Relaxed structures: Fm-3m NaF(100) on F-43m BeS(100)

9 cells of NaF(100) on 8 of BeS(100), with [01-1] along [001]; the film is strained by +0.9% and +0.9% in the plane and −0.1% along its normal. The learned potential PET-MAD placed the film on the substrate, for up to three pairs of terminations. DFT then relaxed up to 6 Å on each side of the interface, with the rest of the substrate held and the rest of the film rigid, and the same atoms of each slab alone.

The interface (64 Be, 72 F, 72 Na and 64 S atoms), relaxed in r2SCAN+rVV10:
272
Lattice="6.8798 6.8798 0 -6.8798 6.8798 0 0 0 50.4" pbc="T T F"
Be 0 0.002 7.194
Be -3.44 3.442 7.194
Be 3.44 3.442 7.194
Be 0 6.881 7.194
S -0.003 1.859 7.358
S 0 5.022 7.359
S -3.442 5.299 7.358
S 3.437 5.299 7.358
S -3.44 8.462 7.359
S 3.44 8.462 7.359
S -0.003 8.739 7.358
S 0 11.902 7.359
Be 1.719 1.719 8.61
Be -1.721 5.159 8.61
Be 1.721 5.157 8.612
Be 5.159 5.159 8.61
Be -1.719 8.596 8.612
Be 1.719 8.598 8.61
Be 5.16 8.596 8.612
Be 1.721 12.036 8.612
S -1.726 3.438 9.835
S 1.725 3.439 9.836
S -5.165 6.878 9.835
S -1.714 6.878 9.836
S 1.714 6.878 9.835
S 5.165 6.878 9.836
S -1.726 10.318 9.835
S 1.725 10.318 9.836
Be 0 3.44 11.045
Be -3.439 6.88 11.045
Be 3.44 6.88 11.045
Be 0 10.32 11.045
Be 0 0 11.053
Be -3.44 3.44 11.053
Be 3.439 3.44 11.053
Be 0 6.88 11.053
S 0 1.72 12.248
S -3.44 5.16 12.248
S 0 5.16 12.248
S 3.44 5.16 12.248
S -3.44 8.6 12.248
S 0 8.6 12.248
S 3.44 8.6 12.248
S 0 12.04 12.248
Be -1.72 1.72 13.464
Be 1.72 1.72 13.464
Be -5.16 5.16 13.464
Be -1.72 5.16 13.464
Be 1.72 5.16 13.464
Be 5.16 5.16 13.464
Be -1.72 8.6 13.464
Be 1.72 8.6 13.464
S -1.72 3.44 14.681
S 1.72 3.44 14.681
S -5.16 6.88 14.681
S -1.72 6.88 14.681
S 1.72 6.88 14.681
S 5.16 6.88 14.681
S -1.72 10.32 14.681
S 1.72 10.32 14.681
Be 0 0 15.897
Be -3.44 3.44 15.897
Be 0 3.44 15.897
Be 3.44 3.44 15.897
Be -3.44 6.88 15.897
Be 0 6.88 15.897
Be 3.44 6.88 15.897
Be 0 10.32 15.897
S 0 1.72 17.113
S -3.44 5.16 17.113
S 0 5.16 17.113
S 3.44 5.16 17.113
S -3.44 8.6 17.113
S 0 8.6 17.113
S 3.44 8.6 17.113
S 0 12.04 17.113
Be -1.72 1.72 18.329
Be 1.72 1.72 18.329
Be -5.16 5.16 18.329
Be -1.72 5.16 18.329
Be 1.72 5.16 18.329
Be 5.16 5.16 18.329
Be -1.72 8.6 18.329
Be 1.72 8.6 18.329
S -1.72 3.44 19.546
S 1.72 3.44 19.546
S -5.16 6.88 19.546
S -1.72 6.88 19.546
S 1.72 6.88 19.546
S 5.16 6.88 19.546
S -1.72 10.32 19.546
S 1.72 10.32 19.546
Be 0 0 20.726
Be -3.44 3.439 20.757
Be 3.439 3.441 20.756
Be 0 3.487 20.759
Be -3.429 6.885 20.763
Be 0 6.883 20.795
Be 3.429 6.877 20.763
Be 0 10.274 20.758
S 0 1.747 21.895
S 0.002 12.013 21.894
S -3.406 5.157 21.97
S 3.406 5.152 21.978
S -3.409 8.61 21.978
S 3.408 8.603 21.975
S -0.003 5.19 22.054
S -0.001 8.576 22.055
Be -1.717 1.744 23.097
Be 1.716 1.743 23.099
Be -1.718 12.016 23.095
Be 1.722 12.016 23.095
Be -1.735 5.168 23.28
Be 1.73 5.169 23.281
Be -1.729 8.597 23.283
Be 1.729 8.599 23.281
S -5.31 6.877 24.243
S 5.313 6.877 24.239
S -1.771 3.374 24.44
S 1.772 3.375 24.44
S -1.771 10.39 24.438
S 1.769 10.391 24.439
S -1.78 6.883 24.594
S 1.785 6.884 24.595
Be 0 2.839 25.119
Be -0.001 10.944 25.105
Be -3.661 6.918 25.255
Be 3.666 6.918 25.255
Na -0.006 0.032 26.57
F 0.001 2.317 26.592
F 0 11.497 26.574
Na 0.009 4.958 26.809
F -4.082 6.953 26.764
F 4.093 6.954 26.764
Na -2.444 2.496 27.028
Na 2.457 2.494 27.024
Na -4.413 4.501 26.996
Na 4.427 4.499 27
Na 0.008 9.006 26.983
F -2.217 4.686 27.395
F 2.231 4.686 27.395
Na -2.054 6.948 27.438
Na 2.066 6.949 27.441
F -2.225 9.205 27.421
F 2.238 9.206 27.422
F 0.006 6.953 27.599
F 0.006 0.062 29.034
F -2.248 2.311 29.432
F 2.262 2.311 29.431
Na 0.007 2.386 29.408
F -4.616 4.705 29.427
F 4.631 4.705 29.427
Na -4.572 6.947 29.447
Na 0.007 11.52 29.43
Na 4.586 6.948 29.451
Na -2.261 4.643 29.552
F 0.007 4.618 29.608
Na 2.275 4.642 29.552
F -2.326 6.949 29.646
F 2.34 6.949 29.647
Na -2.271 9.255 29.569
F 0.007 9.282 29.596
Na 2.285 9.257 29.57
Na 0.006 6.941 29.706
Na 0.008 0.072 31.803
F 0.008 2.325 31.77
Na -2.276 2.356 31.782
Na 2.292 2.355 31.781
F -2.3 4.64 31.828
Na 0.008 4.636 31.834
F 2.317 4.639 31.828
Na -4.583 4.667 31.782
Na 4.6 4.667 31.781
F -4.617 6.95 31.779
F 4.633 6.95 31.78
F -2.3 9.261 31.831
Na 0.008 9.263 31.833
F 2.316 9.262 31.832
F 0.008 11.575 31.771
Na -2.304 6.949 31.851
Na 2.32 6.949 31.851
F 0.008 6.952 31.894
F 0.009 0.071 34.099
F -2.284 2.365 34.099
Na 0.009 2.365 34.099
F 2.302 2.365 34.099
F -4.578 4.658 34.099
Na -2.284 4.658 34.099
F 0.009 4.658 34.099
Na 2.302 4.658 34.099
F 4.595 4.658 34.099
Na -4.578 6.951 34.099
F -2.284 6.951 34.099
Na 0.009 6.951 34.099
F 2.302 6.951 34.099
Na 4.595 6.951 34.099
Na -2.284 9.244 34.099
F 0.009 9.244 34.099
Na 2.302 9.244 34.099
Na 0.009 11.538 34.099
Na 0.009 0.071 36.371
Na -2.284 2.365 36.371
F 0.009 2.365 36.371
Na 2.302 2.365 36.371
Na -4.578 4.658 36.371
F -2.284 4.658 36.371
Na 0.009 4.658 36.371
F 2.302 4.658 36.371
Na 4.595 4.658 36.371
F -4.578 6.951 36.371
Na -2.284 6.951 36.371
F 0.009 6.951 36.371
Na 2.302 6.951 36.371
F 4.595 6.951 36.371
F -2.284 9.244 36.371
Na 0.009 9.244 36.371
F 2.302 9.244 36.371
F 0.009 11.538 36.371
F 0.009 0.071 38.642
F -2.284 2.365 38.642
Na 0.009 2.365 38.642
F 2.302 2.365 38.642
F -4.578 4.658 38.642
Na -2.284 4.658 38.642
F 0.009 4.658 38.642
Na 2.302 4.658 38.642
F 4.595 4.658 38.642
Na -4.578 6.951 38.642
F -2.284 6.951 38.642
Na 0.009 6.951 38.642
F 2.302 6.951 38.642
Na 4.595 6.951 38.642
Na -2.284 9.244 38.642
F 0.009 9.244 38.642
Na 2.302 9.244 38.642
Na 0.009 11.538 38.642
Na 0.015 0.075 40.93
Na -2.279 2.368 40.93
F 0.015 2.368 40.924
Na 2.308 2.368 40.93
Na -4.572 4.662 40.93
F -2.278 4.662 40.924
Na 0.015 4.662 40.93
F 2.308 4.662 40.924
Na 4.601 4.661 40.93
F -4.571 6.955 40.924
Na -2.279 6.955 40.93
F 0.015 6.955 40.924
Na 2.308 6.955 40.93
F 4.602 6.955 40.924
F -2.278 9.248 40.924
Na 0.015 9.248 40.93
F 2.308 9.248 40.924
F 0.015 11.541 40.924
F 0.01 0.071 43.232
F -2.284 2.364 43.232
Na 0.009 2.364 43.199
F 2.303 2.364 43.232
F -4.577 4.657 43.232
Na -2.285 4.657 43.199
F 0.01 4.657 43.232
Na 2.302 4.657 43.199
F 4.596 4.657 43.232
Na -4.578 6.95 43.199
F -2.284 6.951 43.232
Na 0.009 6.95 43.199
F 2.303 6.951 43.232
Na 4.595 6.95 43.199
Na -2.285 9.243 43.199
F 0.01 9.244 43.232
Na 2.302 9.243 43.199
Na 0.009 11.537 43.199

The strained slab of Fm-3m NaF(100) alone (72 F and 72 Na atoms), relaxed in r2SCAN+rVV10:
144
Lattice="6.8798 6.8798 0 -6.8798 6.8798 0 0 0 30.24" pbc="T T F"
Na -2.28 2.372 7.15
F 0.015 2.37 7.117
Na 2.308 2.371 7.148
F -2.277 4.663 7.117
Na 0.017 4.664 7.149
F 2.309 4.665 7.118
F -4.572 6.959 7.117
Na -2.278 6.96 7.149
F 0.015 6.958 7.117
F 4.6 6.958 7.118
F -2.279 9.251 7.117
Na 0.015 9.252 7.148
F 2.308 9.252 7.119
F 0.015 11.545 7.118
Na 0.013 0.08 7.152
Na -4.571 4.667 7.153
Na 4.601 4.665 7.151
Na 2.307 6.959 7.152
F 0.014 0.078 9.428
F -2.278 2.374 9.427
Na 0.014 2.373 9.419
F 2.306 2.373 9.428
F -4.572 4.666 9.428
Na -2.277 4.667 9.421
F 0.014 4.667 9.425
Na 2.305 4.665 9.422
F 4.6 4.668 9.427
Na -4.575 6.956 9.422
F -2.28 6.96 9.426
Na 0.014 6.959 9.421
F 2.308 6.96 9.428
Na 4.6 6.959 9.421
Na -2.281 9.253 9.423
F 0.013 9.252 9.425
Na 2.308 9.255 9.422
Na 0.012 11.545 9.421
Na 0.013 0.082 11.709
Na -2.28 2.375 11.71
F 0.014 2.375 11.708
Na 2.306 2.373 11.708
Na -4.577 4.664 11.707
F -2.28 4.667 11.708
Na 0.015 4.668 11.71
F 2.307 4.667 11.709
Na 4.6 4.667 11.71
F -4.574 6.96 11.709
Na -2.279 6.958 11.709
F 0.011 6.959 11.708
Na 2.309 6.96 11.71
F 4.602 6.96 11.709
F -2.28 9.254 11.709
Na 0.012 9.252 11.71
F 2.307 9.252 11.708
F 0.013 11.545 11.708
F 0.013 0.08 13.991
F -2.28 2.374 13.991
Na 0.013 2.374 13.991
F 2.307 2.374 13.991
F -4.573 4.667 13.991
Na -2.28 4.667 13.991
F 0.013 4.667 13.991
Na 2.307 4.667 13.991
F 4.6 4.667 13.991
Na -4.573 6.96 13.991
F -2.28 6.96 13.991
Na 0.013 6.96 13.991
F 2.307 6.96 13.991
Na 4.6 6.96 13.991
Na -2.28 9.253 13.991
F 0.013 9.253 13.991
Na 2.307 9.253 13.991
Na 0.013 11.547 13.991
Na 0.013 0.08 16.262
Na -2.28 2.374 16.262
F 0.013 2.374 16.262
Na 2.307 2.374 16.262
Na -4.573 4.667 16.262
F -2.28 4.667 16.262
Na 0.013 4.667 16.262
F 2.307 4.667 16.262
Na 4.6 4.667 16.262
F -4.573 6.96 16.262
Na -2.28 6.96 16.262
F 0.013 6.96 16.262
Na 2.307 6.96 16.262
F 4.6 6.96 16.262
F -2.28 9.253 16.262
Na 0.013 9.253 16.262
F 2.307 9.253 16.262
F 0.013 11.547 16.262
F 0.013 0.08 18.534
F -2.28 2.374 18.534
Na 0.013 2.374 18.534
F 2.307 2.374 18.534
F -4.573 4.667 18.534
Na -2.28 4.667 18.534
F 0.013 4.667 18.534
Na 2.307 4.667 18.534
F 4.6 4.667 18.534
Na -4.573 6.96 18.534
F -2.28 6.96 18.534
Na 0.013 6.96 18.534
F 2.307 6.96 18.534
Na 4.6 6.96 18.534
Na -2.28 9.253 18.534
F 0.013 9.253 18.534
Na 2.307 9.253 18.534
Na 0.013 11.547 18.534
Na 0.019 0.084 20.821
Na -2.274 2.377 20.821
F 0.019 2.377 20.816
Na 2.312 2.377 20.821
Na -4.567 4.67 20.821
F -2.274 4.671 20.816
Na 0.019 4.67 20.821
F 2.313 4.67 20.816
Na 4.606 4.67 20.821
F -4.567 6.964 20.816
Na -2.274 6.964 20.821
F 0.019 6.964 20.816
Na 2.312 6.964 20.821
F 4.606 6.964 20.816
F -2.274 9.257 20.816
Na 0.019 9.257 20.821
F 2.313 9.257 20.816
F 0.019 11.55 20.816
F 0.014 0.08 23.123
F -2.279 2.373 23.123
Na 0.013 2.373 23.09
F 2.307 2.373 23.123
F -4.573 4.666 23.123
Na -2.28 4.666 23.09
F 0.014 4.666 23.123
Na 2.306 4.666 23.09
F 4.6 4.666 23.123
Na -4.573 6.959 23.09
F -2.279 6.96 23.123
Na 0.013 6.959 23.09
F 2.307 6.96 23.123
Na 4.6 6.959 23.09
Na -2.28 9.252 23.09
F 0.014 9.253 23.123
Na 2.306 9.252 23.09
Na 0.013 11.546 23.09

The interface (64 Be, 72 F, 72 Na and 64 S atoms), relaxed in r2SCAN+rVV10:
272
Lattice="6.8798 6.8798 0 -6.8798 6.8798 0 0 0 51.84" pbc="T T F"
S -0.003 5.164 6.668
S -3.443 8.604 6.668
S 3.437 8.604 6.668
S -0.003 12.043 6.668
Be -1.294 5.158 8.092
Be 1.286 5.158 8.093
Be -4.734 8.598 8.092
Be -2.154 8.598 8.093
Be 2.146 8.598 8.092
Be 4.726 8.598 8.093
Be -1.294 12.038 8.092
Be 1.286 12.038 8.093
S -1.725 3.438 9.186
S 1.719 3.438 9.185
S -5.164 6.878 9.186
S -1.72 6.878 9.185
S 1.715 6.878 9.186
S 5.159 6.878 9.185
S -1.725 10.318 9.186
S 1.719 10.318 9.185
Be -0.003 0.022 10.412
Be -0.002 3.416 10.407
Be -3.442 3.462 10.412
Be 3.437 3.462 10.412
Be -3.442 6.855 10.407
Be -0.003 6.902 10.412
Be 3.438 6.855 10.407
Be -0.002 10.295 10.407
S 0 1.721 11.627
S -3.44 5.16 11.627
S 0 5.157 11.604
S 3.44 5.161 11.627
S -3.44 8.597 11.604
S 0 8.6 11.627
S 3.44 8.597 11.604
S 0 12.036 11.604
Be -1.72 1.72 12.824
Be 1.72 1.72 12.824
Be -5.16 5.16 12.824
Be -1.72 5.16 12.824
Be 1.72 5.16 12.824
Be 5.16 5.16 12.824
Be -1.72 8.6 12.824
Be 1.72 8.6 12.824
S -1.72 3.44 14.041
S 1.72 3.44 14.041
S -5.16 6.88 14.041
S -1.72 6.88 14.041
S 1.72 6.88 14.041
S 5.16 6.88 14.041
S -1.72 10.32 14.041
S 1.72 10.32 14.041
Be 0 0 15.257
Be -3.44 3.44 15.257
Be 0 3.44 15.257
Be 3.44 3.44 15.257
Be -3.44 6.88 15.257
Be 0 6.88 15.257
Be 3.44 6.88 15.257
Be 0 10.32 15.257
S 0 1.72 16.473
S -3.44 5.16 16.473
S 0 5.16 16.473
S 3.44 5.16 16.473
S -3.44 8.6 16.473
S 0 8.6 16.473
S 3.44 8.6 16.473
S 0 12.04 16.473
Be -1.72 1.72 17.689
Be 1.72 1.72 17.689
Be -5.16 5.16 17.689
Be -1.72 5.16 17.689
Be 1.72 5.16 17.689
Be 5.16 5.16 17.689
Be -1.72 8.6 17.689
Be 1.72 8.6 17.689
S -1.72 3.44 18.905
S 1.72 3.44 18.905
S -5.16 6.88 18.905
S -1.72 6.88 18.905
S 1.72 6.88 18.905
S 5.16 6.88 18.905
S -1.72 10.32 18.905
S 1.72 10.32 18.905
Be 0 0 20.122
Be -3.44 3.44 20.122
Be 0 3.44 20.122
Be 3.44 3.44 20.122
Be -3.44 6.88 20.122
Be 0 6.88 20.122
Be 3.44 6.88 20.122
Be 0 10.32 20.122
S 0.001 1.72 21.34
S -3.439 5.16 21.34
S 0.002 5.16 21.325
S 3.441 5.16 21.343
S -3.439 8.6 21.325
S 0 8.6 21.34
S 3.44 8.599 21.325
S -0.001 12.04 21.325
Be -1.696 5.159 22.54
Be 1.698 5.16 22.544
Be -5.137 8.6 22.541
Be -1.741 8.6 22.542
Be 1.742 8.6 22.541
Be 5.139 8.6 22.541
Be -1.697 12.04 22.545
Be 1.697 12.039 22.54
S -1.72 3.441 23.771
S 1.718 3.438 23.772
S -5.158 6.878 23.77
S -1.72 6.878 23.77
S 1.718 6.883 23.773
S 5.164 6.883 23.774
S -1.716 10.317 23.773
S 1.721 10.32 23.77
Be 0.008 0.417 24.887
Be -0.005 3.025 24.887
Be 3.44 3.843 24.884
Be -3.439 3.866 24.877
Be -3.439 6.454 24.877
Be 3.44 6.477 24.885
Be -0.005 7.296 24.887
Be 0.007 9.903 24.887
S 0.005 1.721 26.296
S -3.438 5.16 26.295
S 3.436 5.159 26.276
S 0.002 8.599 26.296
F -1.103 2.906 29.197
Na 1.197 2.887 29.175
Na -1.105 5.185 29.217
F 1.182 5.185 29.172
Na 3.492 5.185 29.199
F -5.672 7.466 29.196
Na -3.388 7.472 29.223
F -1.104 7.465 29.2
Na 1.197 7.483 29.174
F 3.491 7.491 29.157
Na 5.786 7.484 29.174
F -3.388 9.759 29.159
Na -1.094 9.766 29.175
F 1.207 9.784 29.194
Na 3.492 9.779 29.221
F -1.079 12.065 29.168
Na 1.209 12.065 29.212
F -3.387 5.186 29.27
Na -1.092 2.892 31.472
F 1.202 2.893 31.465
Na -3.388 5.185 31.506
F -1.092 5.185 31.491
Na 1.197 5.185 31.461
F 3.493 5.185 31.466
Na -5.683 7.478 31.471
F -3.388 7.484 31.491
Na -1.092 7.478 31.473
F 1.202 7.478 31.465
Na 3.492 7.479 31.459
F 5.782 7.478 31.464
Na -3.388 9.771 31.459
F -1.097 9.773 31.465
Na 1.197 9.772 31.471
F 3.492 9.767 31.489
Na -1.092 12.065 31.459
F 1.196 12.065 31.489
F -1.092 2.891 33.759
Na 1.201 2.893 33.751
F -3.387 5.186 33.772
Na -1.091 5.185 33.76
F 1.202 5.186 33.755
Na 3.493 5.185 33.751
F -5.682 7.48 33.759
Na -3.387 7.482 33.76
F -1.092 7.48 33.76
Na 1.201 7.478 33.751
F 3.493 7.476 33.755
Na 5.784 7.478 33.75
F -3.387 9.774 33.755
Na -1.095 9.773 33.75
F 1.198 9.771 33.759
Na 3.493 9.769 33.759
F -1.096 12.065 33.755
Na 1.196 12.065 33.759
Na -1.094 2.893 36.04
F 1.199 2.893 36.04
Na -3.387 5.186 36.04
F -1.094 5.186 36.04
Na 1.199 5.186 36.04
F 3.493 5.186 36.04
Na -5.68 7.479 36.04
F -3.387 7.479 36.04
Na -1.094 7.479 36.04
F 1.199 7.479 36.04
Na 3.493 7.479 36.04
F 5.786 7.479 36.04
Na -3.387 9.772 36.04
F -1.094 9.772 36.04
Na 1.199 9.772 36.04
F 3.493 9.772 36.04
Na -1.094 12.066 36.04
F 1.199 12.066 36.04
F -1.094 2.893 38.311
Na 1.199 2.893 38.311
F -3.387 5.186 38.311
Na -1.094 5.186 38.311
F 1.199 5.186 38.311
Na 3.493 5.186 38.311
F -5.68 7.479 38.311
Na -3.387 7.479 38.311
F -1.094 7.479 38.311
Na 1.199 7.479 38.311
F 3.493 7.479 38.311
Na 5.786 7.479 38.311
F -3.387 9.772 38.311
Na -1.094 9.772 38.311
F 1.199 9.772 38.311
Na 3.493 9.772 38.311
F -1.094 12.066 38.311
Na 1.199 12.066 38.311
Na -1.094 2.893 40.583
F 1.199 2.893 40.583
Na -3.387 5.186 40.583
F -1.094 5.186 40.583
Na 1.199 5.186 40.583
F 3.493 5.186 40.583
Na -5.68 7.479 40.583
F -3.387 7.479 40.583
Na -1.094 7.479 40.583
F 1.199 7.479 40.583
Na 3.493 7.479 40.583
F 5.786 7.479 40.583
Na -3.387 9.772 40.583
F -1.094 9.772 40.583
Na 1.199 9.772 40.583
F 3.493 9.772 40.583
Na -1.094 12.066 40.583
F 1.199 12.066 40.583
F -1.088 2.896 42.865
Na 1.205 2.896 42.87
F -3.381 5.189 42.865
Na -1.088 5.19 42.87
F 1.206 5.189 42.865
Na 3.498 5.19 42.87
F -5.674 7.483 42.865
Na -3.381 7.483 42.87
F -1.088 7.483 42.865
Na 1.205 7.483 42.87
F 3.499 7.483 42.865
Na 5.792 7.483 42.87
F -3.381 9.776 42.865
Na -1.088 9.776 42.87
F 1.206 9.776 42.865
Na 3.498 9.776 42.87
F -1.088 12.069 42.865
Na 1.205 12.069 42.87
Na -1.094 2.892 45.139
Na -3.387 5.185 45.139
Na 1.199 5.185 45.139
Na -5.681 7.478 45.139
Na -1.094 7.478 45.139
Na 3.492 7.478 45.139
Na -3.387 9.771 45.139
Na 1.199 9.771 45.139
Na -1.094 12.065 45.139
F 1.2 2.892 45.172
F -1.093 5.185 45.172
F 3.493 5.185 45.172
F -3.387 7.479 45.172
F 1.2 7.479 45.172
F 5.787 7.479 45.172
F -1.093 9.772 45.172
F 3.493 9.772 45.172
F 1.2 12.065 45.172
